Relaxed structures: Pnma Sr3SiO(100) on F-43m InP(110)

1 cell of Sr3SiO(100) on 3 of InP(110), with [001] along [1-1-2]; the film is strained by +1.4% and +1.2% in the plane and −0.6% along its normal. The learned potential PET-MAD placed the film on the substrate, for up to three pairs of terminations. DFT then relaxed up to 6 Å on each side of the interface, with the rest of the substrate held and the rest of the film rigid, and the same atoms of each slab alone.

The strained slab of Pnma Sr3SiO(100) alone (14 O, 14 Si and 42 Sr atoms), relaxed in r2SCAN+rVV10:
70
Lattice="4.162 5.886 0 -8.3241 5.886 0 0 0 38.4" pbc="T T F"
Sr -0.951 2.717 7.327
Sr -5.024 5.598 7.327
Sr -1.504 6.254 8.617
O 0.243 4.396 8.662
O -3.839 7.283 8.661
Si -3.671 3.19 8.842
Si -7.776 6.214 8.773
Sr -5.905 8.861 8.75
Sr 1.723 6.103 10.042
Sr -2.723 9.246 10.04
Sr -0.681 3.393 10.685
Sr -4.475 6.077 10.684
Si -5.817 8.983 12.036
O -1.706 1.572 12.154
O -5.851 4.503 12.153
Sr -7.744 6.257 12.151
Sr 0.177 8.633 12.153
Si -1.667 6.023 12.25
Sr 1.575 5.673 13.726
Sr -3.078 8.96 13.725
Sr -0.998 3.073 14.081
Sr -4.671 5.674 14.079
Si -7.934 5.978 15.562
Sr -1.45 6.326 15.627
O 0.394 4.524 15.668
O -3.764 7.466 15.668
Sr -6.081 8.607 15.71
Si -3.758 3.069 15.773
Sr 1.789 5.97 17.257
Sr -2.86 9.257 17.255
Sr -0.781 3.373 17.613
Sr -4.451 5.971 17.612
Si -5.84 8.956 19.091
O -1.683 1.579 19.2
O -5.849 4.523 19.199
Sr -7.693 6.327 19.239
Sr 0.162 8.607 19.16
Si -1.693 5.979 19.305
Sr 1.575 5.673 20.789
Sr -3.078 8.96 20.788
Sr -0.998 3.073 21.144
Sr -4.671 5.674 21.142
Si -7.934 5.978 22.625
O 0.394 4.524 22.731
Sr -1.45 6.326 22.69
O -3.764 7.466 22.731
Si -3.758 3.069 22.836
Sr -6.081 8.607 22.773
Sr 1.789 5.97 24.32
Sr -2.86 9.257 24.318
Sr -0.781 3.373 24.677
Sr -4.451 5.971 24.675
Si -5.862 8.918 26.095
O -1.666 1.582 26.237
O -5.848 4.537 26.238
Sr -7.692 6.325 26.246
Sr 0.199 8.659 26.254
Si -1.717 5.944 26.35
Sr 1.505 5.623 27.703
Sr -3.096 8.877 27.703
Sr -0.955 2.944 28.364
Sr -4.8 5.662 28.366
Si -8.003 5.89 29.527
Si -3.907 2.845 29.647
O 0.548 4.638 29.741
Sr -1.607 6.105 29.654
O -3.706 7.645 29.741
Sr -6.065 8.629 29.874
Sr 1.75 6.312 31.054
Sr -2.528 9.34 31.053
